Relaxed structures from a DFT study of an O vacancy near the interface of amorphous HfO2 on amorphous InGa3Zn2O8

They can include metastable forms and reference structures, such as a clean host or a free molecule. Learned potentials proposed many of the starting structures, and made any amorphous part.

A periodic cell (Ga60Hf80In20O319Zn40, charge +1, net moment 1 μB), relaxed in HSE06:
519
Lattice="11 11 0 -11 11 0 0 0 25.96" pbc="T T T"
O -4.768 8.393 0.023
O 6.3 8.379 -0.002
Ga 0.832 4.841 0.154
Ga 0.848 15.839 0.196
O 0.64 1.343 0.402
O 0.635 12.352 0.4
Ga -9.214 9.356 0.576
Ga 1.793 9.357 0.556
O 4.497 5.749 0.706
O -6.786 10.981 0.682
O 4.29 10.981 0.658
O 4.473 16.742 0.736
O 0.546 19.019 0.807
O -0.736 5.844 0.912
O 0.431 8.127 0.858
O -7.579 8.454 0.924
O 3.433 8.453 0.882
O -0.742 16.832 0.945
Zn 4.752 12.889 0.993
In -1.259 2.45 1.105
Zn -6.285 12.849 1.1
In -1.226 13.413 1.125
O -3.276 9.938 1.284
O 7.684 9.996 1.287
O 1.808 5.508 1.63
O -3.795 16.777 1.595
O -3.838 5.847 1.696
Zn -3.697 11.814 1.722
Zn 7.273 11.876 1.696
O 1.808 16.488 1.685
Zn 7.068 7.922 1.756
Zn -3.948 7.956 1.788
In -1.208 9.765 1.828
In 9.737 9.829 1.847
O -10.013 10.349 1.952
O 1.06 10.374 1.951
Ga -6.531 9.755 2.101
Ga 4.499 9.77 2.091
O 6.206 13.623 2.136
Zn -5.305 15.566 2.06
Zn 5.682 15.582 2.067
Ga 0.496 6.765 2.244
Ga -9.631 12.282 2.162
Ga 1.409 12.28 2.157
O -7.888 13.018 2.24
O 3.152 13.018 2.197
O -4.794 13.603 2.157
Ga 0.492 17.753 2.269
O -2.004 18.792 2.311
O 0.567 3.027 2.403
In 3.456 6.761 2.421
O -2.015 7.755 2.363
O 0.586 14.014 2.411
O -2.116 3.737 2.543
Ga -2.131 5.625 2.541
O -1.647 11.818 2.473
O 9.33 11.874 2.479
O -2.109 14.694 2.55
Ga -2.117 16.574 2.504
In 3.44 17.757 2.466
Zn 2.591 3.851 2.699
Zn 2.617 14.832 2.72
O 5.222 8.06 2.834
O -5.803 8.065 2.868
O -5.248 11.027 2.976
O 5.761 11.052 2.986
O 1.72 7.837 3.112
O 1.686 18.837 3.155
O 4.215 4.916 3.347
O 4.217 15.909 3.378
O -0.421 5.795 3.53
O -7.695 10.148 3.477
O 3.346 10.144 3.481
O -0.441 16.777 3.547
Zn -3.463 13.851 3.627
Zn 7.533 13.892 3.615
Ga -9.532 9.64 3.737
Ga 1.511 9.637 3.727
Zn 4.043 11.993 3.722
Zn -6.996 11.971 3.753
Ga 0.142 4.074 3.895
Ga 0.154 15.061 3.902
O -0.705 9.612 3.967
O -0.745 20.633 3.981
O -9.857 11.738 4.087
O 1.167 11.738 4.089
O -2.88 17.051 4.228
O -2.824 6.035 4.312
In -1.967 7.946 4.504
Ga -4.272 10.634 4.465
Ga 6.73 10.644 4.471
In -0.92 11.764 4.504
In 10.062 11.792 4.516
In -1.986 18.941 4.473
O 1.881 4.302 4.554
O 1.883 15.282 4.575
Ga -5.576 7.864 4.718
Ga 5.419 7.866 4.699
O -3.924 8.871 4.681
O 7.069 8.877 4.672
O 3.476 6.911 4.868
O -2.989 11.947 4.932
O 3.458 17.9 4.882
O -0.764 2.963 5.042
O 8.009 11.952 4.95
O -0.759 13.945 5.039
Ga 3.454 5.066 5.147
O -4.415 14.564 5.089
O 6.593 14.56 5.102
Ga 3.452 16.056 5.17
O -7.346 12.945 5.307
O 3.669 12.954 5.286
Ga -3.795 16.191 5.533
Ga -3.796 5.184 5.569
O 1.6 9.28 5.578
O 1.583 20.292 5.589
O -5.117 6.429 5.726
O 5.893 6.439 5.714
O -5.149 11.23 5.966
O 5.853 11.232 5.976
In -9.126 12.226 6.04
In 1.893 12.234 6.027
Ga 2.76 8.021 6.129
Ga 2.744 19.027 6.127
Zn -5.952 13.904 6.172
Zn 5.054 13.896 6.18
O -6.442 8.689 6.334
O 4.566 8.688 6.337
O -1.292 18.881 6.427
O -1.282 7.892 6.457
O -0.213 0.318 6.561
O -0.21 11.306 6.555
Zn 0.012 9.303 6.693
Zn -0.017 20.308 6.688
Ga -0.568 3.397 6.812
O 4.061 4.537 6.821
Ga -3.568 12.093 6.757
Ga 7.431 12.093 6.769
Ga -0.561 14.388 6.806
O 4.063 15.526 6.84
Ga -6.273 10.372 7.11
Ga 4.729 10.37 7.114
O -3.051 16.18 7.244
O 1.03 2.628 7.328
O -0.468 5.143 7.293
O -3.062 5.181 7.284
O 1.033 13.613 7.329
O -0.46 16.133 7.291
Zn -5.35 7.234 7.42
Zn 5.655 7.234 7.412
O -7.988 10.987 7.388
O 3.015 10.992 7.388
O -1.923 2.323 7.58
Ga -1.885 6.607 7.625
O -4.689 13.316 7.565
O -1.924 13.317 7.568
O 6.312 13.315 7.58
Ga -1.882 17.603 7.61
O 2.043 7.422 7.707
O 2.043 18.424 7.709
O -2.707 10.758 7.781
O 8.297 10.756 7.788
O -3.603 7.644 8.23
O 7.399 7.64 8.231
Ga -1.099 11.641 8.192
Ga 9.9 11.645 8.204
Zn 0.92 5.893 8.276
Zn 0.923 16.892 8.274
O -5.23 10.39 8.601
O 5.772 10.39 8.607
In -3.319 3.603 8.689
O 0.407 9.801 8.664
In -3.317 14.607 8.664
O 0.399 20.806 8.659
Ga 4.21 4.675 8.759
Ga -3.559 9.412 8.849
Ga 4.207 15.67 8.775
O -6.458 6.659 8.895
O 4.541 6.655 8.886
Ga 7.442 9.41 8.853
Ga -8.809 10.336 8.909
Ga 2.196 10.335 8.908
Zn 1.774 2.665 9.027
Zn 1.779 13.649 9.026
O -7.232 13.886 9.148
O -0.805 6.893 9.215
Zn -5.529 12.539 9.179
Zn 5.472 12.533 9.19
O 3.769 13.876 9.158
O -0.805 17.896 9.198
Ga 2.847 7.388 9.446
Ga 2.847 18.392 9.445
O -4.983 15.642 9.543
O 2.363 5.467 9.597
O -7.55 9.178 9.589
O 3.454 9.172 9.581
O 6.009 15.639 9.567
O 2.371 16.464 9.594
Ga -0.279 8.686 10.013
O -9.05 11.783 9.971
O 1.955 11.773 9.982
O -1.095 11.992 10.024
O 9.899 11.993 10.034
Ga -0.28 19.692 10.01
O -2.054 9.324 10.119
O 8.946 9.32 10.123
O -3.823 13.062 10.086
O 7.172 13.063 10.109
In -4.678 6.643 10.193
In 6.328 6.643 10.183
O -2.132 15.163 10.428
O -2.137 4.162 10.454
O -4.576 8.836 10.478
O 6.426 8.835 10.481
O 1.336 7.831 10.604
O 1.332 18.832 10.595
Ga -1.446 5.868 10.686
Ga -6.137 9.888 10.672
Ga 4.862 9.882 10.672
Ga -1.443 16.869 10.668
O 1.119 3.154 10.767
O -6.175 11.708 10.765
O 4.825 11.701 10.775
O 1.131 14.148 10.766
Ga -2.69 11.945 11.002
Ga 8.31 11.947 11.021
Zn 0.478 11.446 11.135
Zn -10.519 11.463 11.136
O -2.854 6.862 11.171
In -7.683 13.003 11.2
In 3.32 13.001 11.207
O -2.85 17.857 11.167
Ga 1.839 4.814 11.402
Ga 1.851 15.814 11.395
Zn -3.742 14.485 11.556
Zn 7.253 14.487 11.581
O 3.527 4.023 11.694
O -0.027 5.33 11.704
Ga -3.047 8.816 11.67
Ga 7.954 8.813 11.674
O 3.539 15.024 11.697
O -0.019 16.328 11.678
O 0.098 20.614 11.847
O -5.903 6.673 11.876
O 5.098 6.671 11.862
O 0.088 9.601 11.852
In -0.703 14.147 12.025
In -0.709 3.155 12.054
O -3.303 10.698 12.2
O 7.707 10.693 12.215
O -6.468 9.38 12.388
O 4.516 9.368 12.383
Ga 4.728 5.059 12.517
Ga 1.141 8.04 12.495
O -2.613 13.108 12.489
O 8.377 13.108 12.513
Ga 4.734 16.058 12.534
Ga 1.143 19.052 12.484
O 0.009 1.304 12.83
O 2.11 6.328 12.827
O 0.018 12.297 12.83
O 2.114 17.335 12.809
O -8.163 11.965 12.927
O 2.848 11.974 12.944
O -4.782 15.101 12.965
O 6.233 15.123 12.996
Zn -5.295 8.064 13.184
Zn 5.695 8.059 13.182
O 1.29 14.737 13.342
O 1.283 3.727 13.355
O -0.395 7.414 13.423
O -3.392 8.262 13.361
O 7.599 8.25 13.358
O -0.402 18.422 13.391
Zn -0.602 10.419 13.469
Zn 10.401 10.425 13.467
Zn -7.537 10.235 13.624
Zn 3.463 10.23 13.626
O -1.285 4.209 13.831
O -1.281 15.21 13.792
Hf 0.263 5.527 13.885
Hf 0.259 16.539 13.85
Hf 1.591 1.95 14.111
O 2.117 8.623 14.059
Hf -3.567 11.804 14.078
Hf 7.439 11.811 14.098
Hf 1.589 12.967 14.102
O 2.118 19.63 14.051
O 4.303 5.251 14.363
O 4.302 16.25 14.377
Zn -2.062 7.494 14.522
Zn -2.076 18.473 14.511
Hf 3.187 6.931 14.708
O -2.068 10.684 14.729
O 8.945 10.689 14.738
O -5.245 13.018 14.713
O 5.756 13.037 14.728
Hf 3.19 17.939 14.697
O -6.062 7.939 14.968
O 4.926 7.95 14.966
Hf -5.27 15.012 15.03
O -10.448 10.795 15.056
O 0.511 10.755 15.079
Hf 5.734 15.025 15.06
O -4.852 10.615 15.278
O 6.129 10.627 15.271
O -2.496 13.137 15.325
O 1.668 16.699 15.345
O 1.674 5.689 15.378
O 8.504 13.139 15.351
O -7.684 10.59 15.528
O 3.302 10.595 15.526
O -7.928 13.451 15.503
O 3.058 13.471 15.506
O -3.673 5.054 15.631
O -0.906 5.948 15.637
O -3.679 16.061 15.566
O -0.921 16.961 15.594
O 0.454 2.18 15.785
Hf -1.858 4.1 15.826
O 0.452 13.148 15.783
Hf -1.873 15.102 15.776
Hf -1.05 11.84 16.111
Hf 9.972 11.855 16.111
Hf -6.364 11.978 16.117
Hf 4.606 11.996 16.107
O -3.044 18.903 16.141
O -3.016 7.899 16.154
Hf -9.406 9.468 16.154
Hf 1.589 9.454 16.155
Hf -4.814 8.845 16.418
Hf 6.168 8.869 16.422
O 2.723 7.683 16.606
O 2.726 18.687 16.594
O 0.009 8.112 16.738
O 0.012 19.115 16.692
O -5.57 14.95 17.021
O -0.042 15.117 17.022
Hf 0.681 17.206 17.046
O -0.026 4.107 17.072
Hf 0.688 6.197 17.092
O 5.409 14.948 17.055
Hf 1.863 2.993 17.159
Hf 1.834 13.985 17.159
O 5.486 7.186 17.543
O -0.923 10.392 17.532
O 10.138 10.384 17.494
O -5.494 7.179 17.562
O -5.011 12.211 17.621
O 5.927 12.196 17.622
O -2.541 4.26 17.746
O -2.549 15.292 17.691
Hf -1.855 19.512 17.711
Hf -4.144 5.593 17.828
Hf -1.853 8.481 17.758
Hf -4.145 16.637 17.777
O -1.44 1.816 17.902
O -6.047 9.715 17.909
O -3.511 9.662 17.912
O 4.953 9.693 17.941
O 7.499 9.71 17.889
O -8.829 10.093 17.905
O 2.15 10.109 17.895
O -7.458 12.874 17.89
O -1.472 12.852 17.886
O 3.477 12.865 17.895
O 2.192 4.833 18.023
O 2.168 15.83 17.998
Hf -7.294 8.075 18.431
Hf 3.691 8.075 18.438
O 1.113 1.789 18.579
O 1.023 12.808 18.604
O -2.752 6.825 18.696
O -2.743 17.868 18.651
Hf -5.689 13.849 18.789
Hf 5.263 13.821 18.81
Hf -0.918 3.628 18.92
O -0.231 5.746 18.933
Hf -0.937 14.671 18.869
O -0.23 16.783 18.881
O 1.665 7.507 18.999
O 1.684 18.531 18.986
Hf -4.584 10.908 19.194
Hf 6.396 10.923 19.216
Hf 10.072 11.386 19.267
Hf -8.29 11.5 19.308
Hf -0.932 11.454 19.258
Hf 2.656 11.498 19.328
O -4.926 15.791 19.392
O 6.114 15.715 19.459
O -0.846 19.478 19.523
O -0.864 8.401 19.566
O 3.842 6.451 19.68
O 3.843 17.425 19.651
O -4.056 13.146 19.811
O 6.899 13.072 19.801
Hf 1.785 5.614 19.93
Hf 1.784 16.641 19.899
O -6.326 11.93 19.995
O 4.607 11.93 19.996
O -7.708 9.414 20.097
O 3.255 9.418 20.092
O -2.639 10.808 20.11
O 8.35 10.798 20.117
O -10.193 10.817 20.197
O 0.76 10.777 20.171
O -2.141 15.566 20.214
O 0.765 3.877 20.333
O -2.109 4.499 20.311
O 0.709 14.929 20.322
O -1.078 2.047 20.449
O -6.752 14.427 20.446
O 4.174 14.439 20.435
Hf -1.525 17.546 20.397
Hf -1.539 6.491 20.459
Hf 0.961 8.765 20.511
O -1.193 13.114 20.504
Hf 0.992 19.789 20.497
O -4.852 9.731 20.902
O 6.135 9.756 20.95
O 2.336 12.608 21.145
Hf 4.752 5.328 21.161
O -8.548 12.584 21.158
Hf -3.347 14.308 21.242
Hf 4.719 16.32 21.186
O 0.424 17.827 21.245
O 0.414 6.774 21.284
O -2.935 7.683 21.341
Hf 7.544 14.285 21.263
O -2.949 18.702 21.294
Hf 0.619 2.236 21.5
Hf 0.544 13.33 21.522
O 2.647 16.611 21.734
O 2.679 5.57 21.757
Hf -2.904 9.632 21.796
Hf 8.101 9.634 21.808
Hf 4.364 9.05 21.863
Hf -6.6 9.053 21.874
O -0.735 9.47 21.939
O -4.343 15.919 21.93
O -0.74 20.494 21.917
O -4.391 4.924 22
O -5.728 7.182 22.003
O 5.302 7.182 22.015
Hf -6.719 12.984 21.983
Hf 4.185 13.005 21.999
O 2.283 8.428 22.138
O 2.285 19.474 22.148
O -1.835 16.741 22.392
O -1.889 5.733 22.536
O 4.203 10.962 22.526
O 6.191 13.163 22.507
O -6.675 10.971 22.562
O -4.567 13.154 22.567
O -2.337 2.784 22.885
O -6.695 14.913 22.917
O 4.203 14.97 22.899
Hf -3.754 17.672 22.912
Hf -3.791 6.692 22.96
O 0.488 3.416 23.102
Hf 1.627 6.764 23.065
O 0.471 14.501 23.126
Hf 1.643 17.8 23.057
O 0.45 0.907 23.224
O 0.372 11.97 23.242
O -3.916 8.746 23.431
O 7.232 8.681 23.499
O -2.35 10.743 23.49
O 8.668 10.75 23.503
Hf -0.342 10.152 23.739
Hf -0.349 21.145 23.732
Hf -1.314 4.293 23.79
Hf -1.252 15.497 23.818
O 0.294 19.197 23.95
O 0.355 8.209 23.977
O -6.775 8.905 24.021
O 4.278 8.925 24.012
O -7.826 12.683 24.035
O 3.144 12.709 24.031
O 3.109 6.354 24.394
Hf 7.081 13.235 24.398
O 3.086 17.353 24.398
O 0.287 5.777 24.475
O -5.236 5.967 24.474
O 5.805 5.952 24.452
O 0.328 16.807 24.512
Hf -7.117 10.829 24.584
Hf 3.913 10.86 24.56
Hf -4.111 13.151 24.563
O -3.005 14.867 24.606
Hf 1.275 2.148 24.669
O 6.072 11.323 24.681
Hf 1.251 13.178 24.677
O -2.466 17.48 24.684
Hf 4.095 4.511 24.77
O -2.621 6.806 24.774
O -4.956 11.255 24.78
Hf 4.118 15.483 24.779
O -2.977 4 24.96
O -9.114 10.284 24.971
O 1.91 10.305 24.962
Hf -3.51 9.868 25.125
Hf 7.488 9.963 25.14
Hf 4.653 7.456 25.346
O 2.3 3.824 25.435
Hf -0.819 7.35 25.369
Hf -6.406 7.443 25.372
O 5.407 14.018 25.405
Hf -0.815 18.375 25.407
O -0.345 3.476 25.504
O -1.403 9.425 25.474
O -5.66 14.019 25.512
O -0.375 14.51 25.523
O 2.303 14.823 25.469
O -1.405 20.402 25.517
Zn -3.746 16.369 25.701
Zn -3.766 5.529 25.786
O -2.822 12.416 25.95
O 8.203 12.361 25.884
